Relaxed crystal structures

Sr3Fe2O5Cl2 (I4/mmm), relaxed in r2SCAN+U:
{"group": "I4/mmm", "cell": {"a": 3.953, "c": 23.927}, "sites": [["Sr", "2a", 0, 0, 0], ["Sr", "4e", 0, 0, 0.1558], ["Fe", "4e", 0, 0, 0.4215], ["O", "8g", 0, 0.5, 0.0894], ["O", "2b", 0, 0, 0.5], ["Cl", "4e", 0, 0, 0.2959]]}

SrFe2O4 (R32), relaxed in r2SCAN+U:
{"group": "R32", "cell": {"a": 5.833, "c": 14.599}, "sites": [["Sr", "3b", 0, 0, 0.5], ["Fe", "6c", 0, 0, 0.1237], ["O", "3a", 0, 0, 0], ["O", "9e", 0.4066, 0, 0.5]]}
